Relaxed point defects in YInSe3 (R3m)

Each is one defect in a periodic cell, named by the atoms that it adds and removes. Nearby atoms may have rearranged, and its site needn't be the most stable one. Unless it was free, the lattice is the bulk crystal's, which may come from another functional.

Se in place of one In atom (In9Se31Y10, charge +1), loosely relaxed in r2SCAN+rVV10:
50
Lattice="-10.3459 3.5839 0 -4.1384 -4.7786 -9.643 -6.2075 -5.9732 9.643" pbc="T T T"
Y -4.137 -4.768 -9.608
Se -6.209 -3.588 -8.167
Se -10.382 -3.577 -8.144
Se -10.337 -5.992 -5.294
Se -6.246 -5.985 -5.349
Se -12.376 -2.396 -5.345
Se -8.254 -2.394 -5.302
Se -4.125 -2.378 -5.321
In -16.558 -4.793 -4.201
In -12.407 -4.798 -4.196
In -8.29 -4.777 -4.17
In -10.31 -1.18 -4.187
In -6.21 -1.176 -4.174
Se -14.47 -1.193 -4.078
Se -16.552 -4.781 -1.659
Se -12.411 -4.798 -1.654
Se -14.464 -1.189 -1.699
Se -10.339 -8.362 -1.63
Se -8.256 -4.779 -1.632
Se -10.352 -1.214 -1.648
Se -6.18 -1.198 -1.629
Se -2.087 -1.199 -1.628
Y -16.567 -7.169 0.036
Y -12.414 -7.187 0.04
Y -8.264 -7.174 0.034
Y -14.483 -3.664 0.033
Y -10.355 -3.605 0.037
Y -8.284 -0.002 0.026
Y -6.255 -3.546 0.073
Y -12.349 0.033 0.061
Y -4.141 0.017 0.063
Se -6.168 -5.961 1.413
Se -12.444 -2.387 1.411
Se -18.624 -5.969 1.46
Se -14.487 -5.996 1.474
Se -10.338 -6.002 1.485
Se -8.305 -2.384 1.472
Se -4.116 -2.401 1.459
Se -10.323 1.205 1.48
Se -16.543 -4.773 4.337
Se -12.403 -4.77 4.339
Se -14.486 -1.204 4.329
Se -10.342 -1.207 4.337
Se -8.269 -4.778 4.353
In -8.249 -7.158 5.477
In -14.472 -3.58 5.466
In -10.339 -3.587 5.482
In -6.197 -3.599 5.477
Se -14.489 -3.591 8.006
Se -10.352 -3.592 8.02

Y in place of one Se atom (In10Se29Y11, charge +1), relaxed in r2SCAN+rVV10:
50
Lattice="-10.3459 3.5839 0 -4.1384 -4.7786 -9.643 -6.2075 -5.9732 9.643" pbc="T T T"
Se -10.339 -3.367 -8.341
Se -6.258 -3.512 -8.194
Y -10.446 -1.117 -6.831
Se -10.47 -5.988 -5.235
Se -6.212 -5.664 -5.243
Se -12.607 -2.115 -4.965
Se -8.655 -2.327 -4.912
In -16.562 -4.565 -4.378
In -12.49 -4.682 -4.15
In -8.412 -4.854 -4.101
In -4.452 -3.808 -4.112
In -6.195 -1.499 -4.094
In -10.599 -1.084 -3.615
Se -16.628 -4.57 -1.815
Se -10.357 -8.338 -1.67
Se -12.454 -4.696 -1.597
Se -8.39 -4.616 -1.559
Se -2.135 -1.236 -1.616
Se -14.525 -0.996 -1.607
Se -6.355 -1.087 -1.498
Se -10.487 -1.177 -1.191
Y -16.614 -7.117 -0.633
Y -12.439 -7.177 -0.062
Y -14.573 -3.418 -0.074
Y -8.322 -7.033 -0.041
Y -4.13 0.005 -0.021
Y -0.145 -0.008 -0.034
Y -6.273 -3.482 0.122
Y -8.371 0.018 0.208
Y -10.458 -3.621 0.263
Y -12.566 0.113 0.279
Se -18.59 -5.978 1.227
Se -14.682 -5.978 1.21
Se -10.426 -6.1 1.518
Se -6.278 -5.962 1.454
Se -12.602 -2.406 1.581
Se -8.371 -2.374 1.623
Se -4.287 -2.227 1.627
Se -10.393 1.337 1.599
Se -12.377 -4.994 4.337
Se -8.288 -4.996 4.348
Se -14.49 -1.17 4.327
Se -10.367 -1.138 4.319
Se -16.5 -4.831 4.603
In -10.311 -3.635 5.25
In -8.654 -7.554 5.361
In -6.302 -3.688 5.428
In -14.299 -3.589 5.379
Se -10.291 -3.622 7.82
Se -14.671 -3.685 7.915

Y in place of one Se atom (In10Se29Y11, charge +3), loosely relaxed in r2SCAN+rVV10:
50
Lattice="-10.3459 3.5839 0 -4.1384 -4.7786 -9.643 -6.2075 -5.9732 9.643" pbc="T T T"
Y -14.43 -1.286 -9.443
Se -10.305 -3.672 -8.278
Se -6.253 -3.687 -8.151
Se -8.273 -2.399 -5.524
Se -5.988 -5.919 -5.331
Se -4.06 -2.572 -5.278
Se -10.374 -6.09 -5.189
Se -12.59 -2.29 -5.198
In -6.124 -1.186 -4.552
In -8.134 -4.783 -4.469
In -10.346 -1.248 -4.391
In -12.522 -4.705 -4.304
In -16.475 -4.669 -4.249
In -14.486 -1.167 -3.438
Se -6.136 -1.046 -1.98
Se -8.367 -4.976 -1.919
Se -12.381 -4.951 -1.762
Se -10.25 -1.238 -1.831
Se -16.526 -4.803 -1.701
Se -1.956 -1.201 -1.688
Se -10.342 -8.462 -1.345
Y -6.171 -3.605 -0.854
Y -10.358 -3.668 -0.204
Y -8.166 0.047 -0.205
Y -14.364 -3.769 -0.119
Y -12.174 -0.034 -0.136
Y -4.092 0.035 -0.144
Y -16.512 -7.206 -0.002
Y -8.246 -7.214 0.043
Y -12.383 -7.208 0.179
Se -6.034 -5.814 1.044
Se -4.181 -2.563 0.989
Se -8.073 -2.516 1.014
Se -12.387 -2.406 1.218
Se -10.227 0.998 1.418
Se -18.522 -5.987 1.484
Se -14.489 -5.941 1.476
Se -10.257 -5.905 1.451
Y -6.139 -3.583 2.614
Se -16.518 -4.772 4.216
Se -12.374 -4.681 4.178
Se -10.365 -1.22 4.208
Se -8.172 -4.741 4.501
Se -14.543 -1.151 4.536
In -8.26 -7.294 5.41
In -14.475 -3.716 5.432
In -10.396 -3.521 5.447
In -6.208 -3.581 5.874
Se -14.469 -3.485 7.956
Se -10.241 -3.535 7.974

Y in place of one Se atom (In10Se29Y11, charge +5), loosely relaxed in r2SCAN+rVV10:
50
Lattice="-10.3459 3.5839 0 -4.1384 -4.7786 -9.643 -6.2075 -5.9732 9.643" pbc="T T T"
Se -10.374 -3.32 -8.46
Se -6.198 -3.588 -8.304
Y -10.049 -1.276 -6.781
Se -4.27 -2.35 -5.352
Se -10.414 -5.918 -5.347
Se -6.242 -5.851 -5.349
Se -12.392 -2.233 -5.105
Se -8.394 -2.282 -4.834
In -16.619 -4.713 -4.376
In -8.352 -4.906 -4.142
In -12.448 -4.785 -4.148
In -4.288 -4.643 -4.084
In -6.14 -1.012 -4.055
In -10.528 -1.078 -3.618
Se -16.626 -4.714 -1.804
Se -10.237 -8.418 -1.734
Se -2.204 -1.413 -1.708
Se -12.423 -4.733 -1.618
Se -8.363 -4.515 -1.626
Se -14.508 -1.071 -1.556
Se -6.307 -1.165 -1.539
Se -10.498 -1.224 -1.208
Y -16.28 -7.332 -0.88
Y -8.293 -6.89 -0.282
Y -0.257 -0.117 -0.277
Y -12.305 -7.233 -0.142
Y -14.549 -3.48 -0.099
Y -4.123 -0.066 -0.033
Y -8.392 -0.004 0.138
Y -6.256 -3.541 0.156
Y -10.449 -3.636 0.269
Y -12.526 0.01 0.342
Se -14.665 -6.054 1.085
Se -10.318 -6.162 1.436
Se -6.312 -6.081 1.408
Se -10.349 1.412 1.513
Se -12.59 -2.473 1.603
Se -8.337 -2.359 1.597
Se -4.26 -2.265 1.608
Se -8.24 -4.8 4.127
Se -12.483 -4.786 4.2
Se -14.549 -1.149 4.174
Se -10.351 -1.055 4.214
Se -16.65 -4.853 4.51
In -10.33 -3.518 5.077
In -6.249 -3.577 5.341
In -14.469 -3.48 5.32
In -8.465 -7.063 5.388
Se -10.035 -3.813 7.638
Se -14.584 -3.646 7.883

Y in place of one Se atom (In10Se29Y11, charge -1), relaxed in r2SCAN+rVV10:
50
Lattice="-10.3459 3.5839 0 -4.1384 -4.7786 -9.643 -6.2075 -5.9732 9.643" pbc="T T T"
Y -14.471 -1.181 -9.604
Se -10.348 -3.58 -8.17
Se -6.219 -3.592 -8.157
Se -12.426 -2.428 -5.253
Se -4.12 -2.372 -5.267
Se -10.317 -5.969 -5.185
Se -6.168 -5.946 -5.205
Se -8.274 -2.371 -5.224
In -12.372 -4.824 -4.162
In -8.248 -4.791 -4.199
In -14.478 -1.176 -4.208
In -10.384 -1.202 -4.17
In -6.18 -1.167 -4.19
Se -16.618 -4.768 -1.658
Se -14.468 -1.183 -1.653
Se -10.38 -8.367 -1.619
Se -12.342 -4.768 -1.595
Se -8.296 -4.817 -1.612
Se -10.319 -1.265 -1.609
Se -6.176 -1.169 -1.622
Se -2.108 -1.156 -1.625
Y -14.519 -3.69 -0.155
Y -6.274 -3.544 -0.11
Y -12.342 0.045 -0.113
Y -16.591 -7.154 0.031
Y -8.352 -7.249 0.015
Y -8.269 0.046 0.026
Y -4.137 0.091 0.033
Y -12.412 -7.18 0.053
Y -10.294 -3.625 0.085
Se -14.496 -5.927 1.438
Se -8.236 -2.388 1.44
Se -10.382 1.167 1.446
Se -18.635 -5.973 1.51
Se -10.333 -5.98 1.49
Se -6.168 -5.955 1.459
Se -12.487 -2.361 1.464
Se -4.139 -2.447 1.477
Y -14.507 -1.21 2.946
Se -16.559 -4.82 4.476
Se -12.449 -4.786 4.471
Se -8.273 -4.742 4.473
Se -10.293 -1.196 4.484
In -12.765 -0.225 5.334
In -8.256 -7.134 5.439
In -5.809 -3.809 5.417
In -14.501 -3.141 5.401
In -10.361 -3.603 5.47
Se -14.503 -3.584 8.013
Se -10.355 -3.556 8.043

Y in place of one Se atom (In10Se29Y11, charge +2, atomic moments summing to 0.6 μB), relaxed in r2SCAN+rVV10:
50
Lattice="-10.3459 3.5839 0 -4.1384 -4.7786 -9.643 -6.2075 -5.9732 9.643" pbc="T T T"
Se -10.342 -3.375 -8.346
Se -6.253 -3.529 -8.208
Y -10.451 -1.118 -6.841
Se -10.475 -5.949 -5.252
Se -6.218 -5.641 -5.255
Se -8.556 -2.303 -4.938
Se -12.56 -2.105 -4.947
In -16.576 -4.556 -4.373
In -8.419 -4.84 -4.088
In -12.508 -4.696 -4.124
In -4.397 -3.949 -4.081
In -6.13 -1.378 -4.107
In -10.518 -1.095 -3.602
Se -16.625 -4.574 -1.816
Se -10.365 -8.348 -1.689
Se -12.453 -4.699 -1.582
Se -8.385 -4.621 -1.552
Se -2.143 -1.277 -1.607
Se -14.508 -1.025 -1.569
Se -6.335 -1.132 -1.528
Se -10.491 -1.197 -1.177
Y -16.613 -7.127 -0.647
Y -12.437 -7.19 -0.071
Y -14.579 -3.453 -0.051
Y -8.328 -7.046 -0.05
Y -4.136 -0.004 -0.013
Y -0.13 -0.004 -0.044
Y -6.27 -3.511 0.139
Y -8.373 0.008 0.201
Y -10.449 -3.64 0.275
Y -12.561 0.085 0.314
Se -18.588 -5.992 1.216
Se -14.68 -6.003 1.215
Se -10.43 -6.122 1.521
Se -6.287 -5.983 1.465
Se -12.6 -2.43 1.6
Se -8.356 -2.378 1.625
Se -4.286 -2.233 1.636
Se -10.384 1.336 1.589
Se -8.332 -4.958 4.32
Se -12.414 -4.946 4.284
Se -14.51 -1.143 4.297
Se -10.379 -1.103 4.296
Se -16.605 -4.821 4.614
In -10.357 -3.582 5.245
In -8.663 -7.401 5.442
In -6.31 -3.654 5.41
In -14.367 -3.554 5.359
Se -10.294 -3.646 7.809
Se -14.672 -3.705 7.898

In in place of one Se atom (In11Se29Y10, charge +1), relaxed in r2SCAN+rVV10:
50
Lattice="-10.3459 3.5839 0 -4.1384 -4.7786 -9.643 -6.2075 -5.9732 9.643" pbc="T T T"
Se -10.384 -3.637 -8.189
Se -6.215 -3.642 -8.138
Se -10.439 -5.836 -5.264
Se -6.256 -5.842 -5.278
Se -12.472 -2.373 -5.322
Se -8.262 -2.272 -5.281
Se -4.069 -2.313 -5.278
In -12.602 -4.742 -4.199
In -8.345 -4.643 -4.205
In -10.404 -1.179 -4.205
In -6.141 -1.172 -4.154
In -14.494 -1.124 -4.202
In -17.144 -4.579 -4.1
Se -10.353 -1.279 -1.664
Se -14.511 -1.216 -1.653
Se -12.392 -4.855 -1.65
Se -8.279 -4.902 -1.641
Se -16.639 -4.836 -1.588
Se -6.163 -1.226 -1.606
Se -2.131 -1.227 -1.603
Se -10.402 -8.383 -1.543
Y -14.505 -3.7 -0.142
Y -12.382 -0.031 -0.053
Y -16.585 -7.219 0.032
Y -10.294 -3.675 -0.007
Y -6.28 -3.602 -0.024
Y -8.291 -0.006 -0.042
Y -10.361 3.535 0.024
Y -8.356 -7.293 0.104
Y -12.443 -7.199 0.116
Y -4.14 -0.017 0.102
Se -12.452 -2.456 1.413
Se -8.302 -2.393 1.42
Se -10.364 1.128 1.419
Se -18.652 -6.071 1.51
Se -10.344 -5.971 1.511
Se -6.173 -6.004 1.474
Se -14.539 -5.946 1.463
Se -4.15 -2.692 1.659
In -14.459 -1.619 2.989
Se -16.595 -4.782 4.357
Se -12.233 -4.796 4.369
Se -7.976 -4.604 4.54
Se -10.677 -1.096 4.532
In -14.403 -3.541 5.244
In -8.219 -7.036 5.484
In -10.219 -3.503 5.517
In -5.684 -3.347 5.598
Se -14.496 -3.549 7.845
Se -10.339 -3.657 8.077

In in place of one Se atom (In11Se29Y10, charge +3), relaxed in r2SCAN+rVV10:
50
Lattice="-10.3459 3.5839 0 -4.1384 -4.7786 -9.643 -6.2075 -5.9732 9.643" pbc="T T T"
Se -6.106 -3.624 -8.25
Se -10.399 -3.42 -8.18
In -12.416 -1.452 -7.598
Se -10.35 -5.931 -5.281
Se -4.167 -2.393 -5.299
Se -8.274 -2.347 -5.27
Se -6.193 -5.918 -5.244
Se -12.419 -2.317 -4.974
In -16.574 -4.744 -4.185
In -8.291 -4.742 -4.17
In -12.422 -4.881 -4.089
In -6.21 -1.156 -4.138
In -14.596 -1.087 -4.006
In -10.231 -1.105 -4.045
Se -2.24 -1.316 -1.693
Se -10.275 -8.317 -1.649
Se -16.586 -4.726 -1.626
Se -12.401 -4.737 -1.568
Se -8.267 -4.614 -1.617
Se -6.19 -1.2 -1.589
Se -14.499 -1.186 -1.493
Se -10.385 -1.167 -1.528
Y -16.319 -7.23 -0.347
Y -8.267 -6.933 -0.129
Y -8.27 -0.018 0.004
Y -12.361 -7.147 0.06
Y -14.495 -3.593 0.103
Y -10.358 -3.541 0.139
Y -12.452 -0.014 0.147
Y -4.154 0.005 0.089
Y -6.199 -3.543 0.164
Se -14.571 -6.054 1.403
Se -10.282 -6.007 1.484
Se -6.269 -6.021 1.496
Se -8.285 -2.312 1.536
Se -10.275 1.362 1.459
Se -12.442 -2.383 1.561
Se -4.128 -2.323 1.563
Se -16.563 -4.788 4.337
Se -12.427 -4.793 4.302
Se -8.242 -4.76 4.296
Se -14.475 -1.154 4.297
Se -10.353 -1.137 4.345
In -10.348 -3.579 5.333
In -8.295 -7.14 5.389
In -6.186 -3.568 5.43
In -14.469 -3.533 5.379
Se -10.16 -3.672 7.897
Se -14.483 -3.57 7.943
Y -6.425 -6.032 9.306

In in place of one Se atom (In11Se29Y10, charge +5), relaxed in r2SCAN+rVV10:
50
Lattice="-10.3459 3.5839 0 -4.1384 -4.7786 -9.643 -6.2075 -5.9732 9.643" pbc="T T T"
Se -10.464 -3.425 -8.355
Se -6.105 -3.67 -8.198
Se -4.084 -2.437 -5.402
Se -8.26 -2.341 -5.434
Se -6.245 -5.911 -5.292
Se -10.465 -5.853 -5.052
Se -12.446 -2.511 -5.006
In -6.154 -1.151 -4.362
In -8.263 -4.635 -4.193
In -10.249 -1.135 -4.25
In -16.635 -4.666 -4.119
In -14.607 -1.116 -4.098
In -12.433 -4.809 -3.645
Se -6.084 -1.136 -1.798
Se -10.49 -1.186 -1.707
Se -2.172 -1.234 -1.729
Se -10.293 -8.204 -1.559
Se -16.579 -4.615 -1.551
Se -8.332 -4.417 -1.632
Se -14.498 -1.21 -1.561
Se -12.457 -4.706 -1.213
Y -8.284 0.115 -0.569
Y -16.302 -7.134 -0.332
Y -8.274 -6.725 -0.159
Y -6.127 -3.428 0.023
Y -4.115 0.027 0.023
Y -12.481 0.028 0.067
Y -10.405 -3.417 0.223
Y -12.352 -7.124 0.277
Y -14.552 -3.485 0.283
Se -10.22 1.339 1.292
Se -8.223 -2.038 1.415
Se -14.635 -6.012 1.514
Se -6.328 -5.789 1.52
Se -4.133 -2.269 1.517
Se -10.233 -5.88 1.575
Se -12.434 -2.228 1.652
In -8.27 0.259 2.705
Se -16.575 -4.756 4.245
Se -12.384 -4.708 4.24
Se -8.234 -4.717 4.293
Se -14.486 -1.05 4.277
Se -10.272 -1.055 4.584
In -14.479 -3.487 5.247
In -8.279 -7.137 5.344
In -10.322 -3.609 5.406
In -6.208 -3.609 5.517
Se -14.464 -3.316 7.826
Se -10.113 -3.553 7.969
Y -6.405 -5.953 9.32

In in place of one Se atom (In11Se29Y10, charge -1), relaxed in r2SCAN+rVV10:
50
Lattice="-10.3459 3.5839 0 -4.1384 -4.7786 -9.643 -6.2075 -5.9732 9.643" pbc="T T T"
Se -6.184 -3.587 -8.21
Se -10.368 -3.535 -8.213
Se -6.176 -5.821 -5.257
Se -4.139 -2.395 -5.265
Se -10.332 -5.841 -5.238
Se -12.468 -2.421 -5.236
Se -8.301 -2.37 -5.199
In -12.392 -4.794 -4.111
In -8.262 -4.771 -4.114
In -10.416 -1.251 -4.105
In -14.479 -1.159 -4.127
In -6.192 -1.233 -4.125
Se -16.586 -4.743 -1.756
Se -10.347 -8.336 -1.725
Se -12.365 -4.738 -1.571
Se -8.301 -4.75 -1.555
Se -10.369 -1.253 -1.561
Se -14.49 -1.174 -1.589
Se -6.186 -1.212 -1.578
Se -2.134 -1.215 -1.615
Y -16.587 -7.157 -0.083
Y -14.54 -3.657 -0.066
Y -12.405 -7.191 -0.009
Y -8.299 -7.214 -0.01
Y -12.399 0.02 0.037
Y -8.284 0.053 0.009
Y -6.246 -3.566 0.057
Y -4.145 0.015 0.105
Y -10.351 -3.592 0.168
Se -18.633 -5.994 1.4
Se -14.517 -5.991 1.396
Se -10.358 1.229 1.436
Se -10.338 -6.024 1.455
Se -6.142 -5.955 1.537
Se -12.554 -2.366 1.545
Se -8.27 -2.346 1.484
Se -4.145 -2.474 1.581
In -14.483 -1.295 3.523
Se -16.695 -4.929 4.381
Se -12.384 -4.908 4.375
Se -8.369 -4.8 4.393
Se -10.221 -1.242 4.423
In -14.541 -3.534 5.217
In -12.54 -0.055 5.186
In -6.049 -3.652 5.25
In -8.297 -7.152 5.471
In -10.393 -3.624 5.479
Se -14.514 -3.612 7.872
Se -10.344 -3.635 8.021
Y -6.199 -5.951 9.572

In in place of one Se atom (In11Se29Y10, charge -3), relaxed in r2SCAN+rVV10:
50
Lattice="-10.3459 3.5839 0 -4.1384 -4.7786 -9.643 -6.2075 -5.9732 9.643" pbc="T T T"
Y -14.47 -1.195 -9.564
Se -10.331 -3.62 -8.145
Se -6.254 -3.611 -8.143
Se -10.337 -6.021 -5.195
Se -6.189 -5.997 -5.221
Se -12.434 -2.437 -5.241
Se -8.284 -2.372 -5.244
Se -4.134 -2.343 -5.24
In -12.403 -4.87 -4.19
In -8.267 -4.816 -4.246
In -14.517 -1.184 -4.245
In -10.387 -1.166 -4.204
In -6.216 -1.115 -4.206
Se -8.311 -4.836 -1.671
Se -14.476 -1.219 -1.692
Se -10.31 -1.244 -1.652
Se -16.583 -4.814 -1.556
Se -12.396 -4.811 -1.628
Se -6.217 -1.17 -1.649
Se -2.076 -1.164 -1.642
Se -10.405 -8.388 -1.545
Y -14.526 -3.677 -0.075
Y -6.264 -3.582 -0.117
Y -12.384 0.01 -0.104
Y -8.337 -7.26 0.023
Y -10.323 -3.629 0.01
Y -4.148 0.048 0.013
Y -16.601 -7.162 0.092
Y -12.408 -7.196 0.072
Y -8.282 0.027 0.064
Se -4.155 -2.437 1.341
Se -6.213 -5.946 1.368
Se -12.443 -2.385 1.359
Se -8.262 -2.431 1.411
Se -14.477 -5.958 1.487
Se -10.342 -5.959 1.476
Se -10.414 1.135 1.467
Se -18.653 -5.977 1.564
In -14.512 -1.215 3.073
Se -16.534 -4.773 4.473
Se -12.498 -4.722 4.49
Se -8.261 -4.711 4.481
Se -10.367 -1.189 4.479
In -8.236 -7.103 5.433
In -5.711 -3.871 5.449
In -12.907 -0.303 5.415
In -10.368 -3.592 5.468
In -14.51 -2.985 5.492
Se -10.372 -3.565 8.049
Se -14.501 -3.619 8.137

In in place of one Se atom (In11Se29Y10, charge +2, atomic moments summing to 0.6 μB), relaxed in r2SCAN+rVV10:
50
Lattice="-10.3459 3.5839 0 -4.1384 -4.7786 -9.643 -6.2075 -5.9732 9.643" pbc="T T T"
Y -14.491 -1.25 -9.569
Se -10.373 -3.648 -8.159
Se -6.209 -3.627 -8.13
Se -10.401 -5.858 -5.312
Se -6.282 -5.879 -5.317
Se -12.461 -2.362 -5.341
Se -8.276 -2.295 -5.29
Se -4.102 -2.325 -5.29
In -12.541 -4.725 -4.204
In -8.335 -4.66 -4.188
In -10.4 -1.176 -4.205
In -6.172 -1.178 -4.16
In -14.507 -1.143 -4.222
In -16.896 -4.646 -4.149
Se -12.382 -4.85 -1.655
Se -10.339 -1.27 -1.659
Se -14.511 -1.223 -1.673
Se -10.351 -8.41 -1.553
Se -8.293 -4.895 -1.628
Se -16.66 -4.85 -1.61
Se -6.166 -1.203 -1.612
Se -2.103 -1.206 -1.599
Y -14.498 -3.687 -0.14
Y -6.271 -3.593 -0.053
Y -12.378 -0.023 -0.078
Y -10.306 -3.657 0.011
Y -8.287 -0.023 0
Y -8.338 -7.262 0.119
Y -16.572 -7.226 0.07
Y -12.433 -7.196 0.101
Y -4.134 -0.014 0.097
Se -8.288 -2.417 1.432
Se -10.376 1.114 1.44
Se -18.633 -6.042 1.528
Se -10.345 -5.967 1.51
Se -6.13 -5.978 1.508
Se -14.518 -5.938 1.454
Se -12.49 -2.425 1.455
Se -4.149 -2.621 1.603
In -14.456 -1.43 3.009
Se -16.589 -4.755 4.344
Se -12.301 -4.774 4.358
Se -10.561 -1.131 4.448
Se -8.101 -4.657 4.472
In -14.437 -3.627 5.371
In -8.26 -7.074 5.495
In -10.278 -3.518 5.531
In -5.943 -3.398 5.558
Se -14.489 -3.557 7.927
Se -10.337 -3.644 8.081

In in place of one Se atom (In11Se29Y10, charge +4, atomic moments summing to 0.7 μB), relaxed in r2SCAN+rVV10:
50
Lattice="-10.3459 3.5839 0 -4.1384 -4.7786 -9.643 -6.2075 -5.9732 9.643" pbc="T T T"
Se -10.453 -3.45 -8.395
Se -6.104 -3.667 -8.201
Se -4.102 -2.385 -5.392
Se -8.277 -2.328 -5.388
Se -6.192 -5.89 -5.259
Se -12.452 -2.35 -5.058
Se -10.42 -5.852 -5.034
In -6.175 -1.135 -4.343
In -8.229 -4.651 -4.179
In -10.278 -1.089 -4.231
In -16.65 -4.653 -4.096
In -14.559 -1.058 -4.062
In -12.431 -4.683 -3.765
Se -6.076 -1.164 -1.785
Se -2.183 -1.259 -1.736
Se -10.49 -1.189 -1.694
Se -8.308 -4.446 -1.623
Se -10.27 -8.244 -1.531
Se -16.605 -4.639 -1.525
Se -14.506 -1.213 -1.528
Se -12.475 -4.735 -1.309
Y -8.278 0.083 -0.552
Y -16.287 -7.172 -0.338
Y -8.272 -6.736 -0.137
Y -4.116 0.016 0.03
Y -6.127 -3.447 0.054
Y -12.473 0.016 0.083
Y -12.349 -7.137 0.237
Y -10.429 -3.444 0.166
Y -14.545 -3.51 0.256
Se -10.219 1.318 1.263
Se -8.255 -2.121 1.352
Se -14.615 -6.027 1.493
Se -6.311 -5.824 1.531
Se -4.125 -2.278 1.533
Se -10.256 -5.88 1.551
Se -12.439 -2.263 1.634
In -8.264 0.169 2.721
Se -16.57 -4.714 4.257
Se -12.398 -4.7 4.26
Se -8.234 -4.672 4.327
Se -14.498 -1.029 4.288
Se -10.327 -1.043 4.596
In -8.286 -7.095 5.341
In -14.479 -3.454 5.252
In -10.344 -3.563 5.409
In -6.195 -3.564 5.545
Se -14.462 -3.345 7.829
Se -10.1 -3.592 7.965
Y -6.415 -5.993 9.326

In in place of one Se atom (In11Se29Y10, charge -2, atomic moments summing to 0.6 μB), relaxed in r2SCAN+rVV10:
50
Lattice="-10.3459 3.5839 0 -4.1384 -4.7786 -9.643 -6.2075 -5.9732 9.643" pbc="T T T"
Y -14.472 -1.206 -9.551
Se -10.347 -3.625 -8.15
Se -6.247 -3.609 -8.133
Se -6.188 -5.888 -5.285
Se -12.444 -2.453 -5.264
Se -8.297 -2.35 -5.259
Se -4.166 -2.305 -5.253
Se -10.324 -6.082 -5.176
In -12.419 -4.893 -4.216
In -8.293 -4.78 -4.24
In -10.408 -1.186 -4.212
In -14.487 -1.148 -4.248
In -6.245 -1.086 -4.19
Se -8.264 -4.868 -1.663
Se -10.299 -1.255 -1.669
Se -14.482 -1.215 -1.7
Se -16.617 -4.831 -1.611
Se -12.374 -4.837 -1.649
Se -6.194 -1.186 -1.633
Se -2.076 -1.166 -1.634
Se -10.393 -8.374 -1.488
Y -14.519 -3.692 -0.139
Y -6.247 -3.585 -0.081
Y -12.371 0.002 -0.126
Y -10.287 -3.654 -0.022
Y -8.279 0.011 0.04
Y -4.139 0.024 0.047
Y -8.311 -7.259 0.076
Y -16.594 -7.182 0.064
Y -12.413 -7.184 0.105
Se -12.422 -2.424 1.305
Se -6.134 -5.951 1.424
Se -4.126 -2.495 1.407
Se -8.264 -2.428 1.412
Se -14.506 -5.938 1.471
Se -10.325 -5.95 1.5
Se -10.406 1.119 1.454
Se -18.637 -6.004 1.561
In -14.312 -1.343 3.045
Se -16.638 -4.798 4.419
Se -12.539 -4.664 4.524
Se -8.216 -4.659 4.522
Se -10.45 -1.163 4.501
In -8.293 -7.067 5.442
In -12.922 -0.047 5.357
In -10.375 -3.566 5.495
In -14.718 -3.098 5.452
In -5.671 -3.88 5.577
Se -14.507 -3.611 8.085
Se -10.35 -3.592 8.075

One In vacancy (In18Se57Y19, charge -3), relaxed in r2SCAN+rVV10:
94
Lattice="6.2075 8.3625 9.643 4.1384 -9.5571 9.643 10.3459 -1.1946 -9.643" pbc="T T T"
Y 10.353 -1.199 -9.584
Se 8.43 -2.313 -5.224
Se 12.291 -2.309 -5.222
Se 10.356 1.028 -5.222
In 12.408 -4.613 -4.205
In 6.371 -1.269 -4.212
In 12.289 2.286 -4.207
Se 8.278 -4.81 -1.659
Se 12.437 -4.807 -1.654
Se 6.186 -1.197 -1.66
Se 10.354 -1.199 -1.674
Se 14.52 -1.19 -1.656
Se 8.263 2.406 -1.659
Se 12.438 2.41 -1.655
Y 10.357 -3.47 -0.052
Y 8.385 -0.066 -0.054
Y 12.319 -0.061 -0.052
Y 12.414 -7.142 0.045
Y 6.24 -3.578 0.008
Y 14.471 -3.572 0.014
Y 4.176 -0.012 0.04
Y 10.349 3.553 0.011
Y 14.47 3.557 0.045
Se 12.413 -9.553 1.437
Se 14.504 -5.962 1.434
Se 10.351 -5.928 1.426
Se 4.155 -2.411 1.43
Se 2.091 1.193 1.436
Se 6.26 1.166 1.423
Se 14.45 1.164 1.427
Se 12.402 4.777 1.433
Se 16.56 4.761 1.437
Se 8.262 -2.411 1.473
Se 12.449 -2.403 1.476
Se 10.349 1.217 1.475
Se 8.294 -4.795 4.35
Se 10.357 -1.198 4.349
Se 8.272 2.386 4.349
Se 10.383 -8.384 4.374
Se 4.133 -4.773 4.37
Se 12.428 -4.804 4.358
Se 16.565 -4.8 4.369
Se 6.201 -1.191 4.358
Se 14.504 -1.185 4.351
Se 4.121 2.372 4.376
Se 12.443 2.397 4.356
Se 16.567 2.419 4.377
Se 10.369 5.979 4.365
In 12.559 -7.268 5.431
In 6.213 -3.582 5.444
In 14.491 -3.596 5.443
In 4.005 -0.072 5.433
In 10.365 3.582 5.44
In 14.509 3.744 5.43
In 8.335 -7.196 5.464
In 10.375 -3.603 5.451
In 8.267 -0.013 5.452
In 12.428 0.021 5.451
In 16.561 0.051 5.466
In 6.173 3.55 5.466
Se 4.142 -7.179 8.009
Se 8.276 -7.172 8.001
Se 6.222 -3.59 7.987
Se 10.348 -3.591 7.992
Se 14.491 -3.579 7.985
Se 18.638 -3.586 8.009
Se 8.283 0.003 7.993
Se 12.428 -0.006 7.992
Se 16.566 -0.009 8.003
Se 6.217 3.587 8.003
Se 10.346 3.576 7.983
Se 8.277 7.172 8.006
Y 6.213 -5.976 9.676
Y 10.367 -6.007 9.676
Y 8.28 -2.395 9.663
Y 12.426 -2.397 9.662
Y 16.56 -2.397 9.676
Y 6.183 1.192 9.678
Y 10.355 1.196 9.661
Y 14.509 1.218 9.676
Y 8.288 4.776 9.675
Se 8.292 -4.779 11.081
Se 12.422 -4.775 11.083
Se 6.225 -1.203 11.086
Se 10.355 -1.198 11.079
Se 14.484 -1.194 11.08
Se 8.286 2.377 11.08
Se 12.416 2.382 11.083
Se 10.348 -3.592 14.01
Se 8.286 0.004 14.012
Se 12.432 -0.006 14.011
In 8.264 -2.4 15.115
In 12.441 -2.409 15.113
In 10.36 1.214 15.116
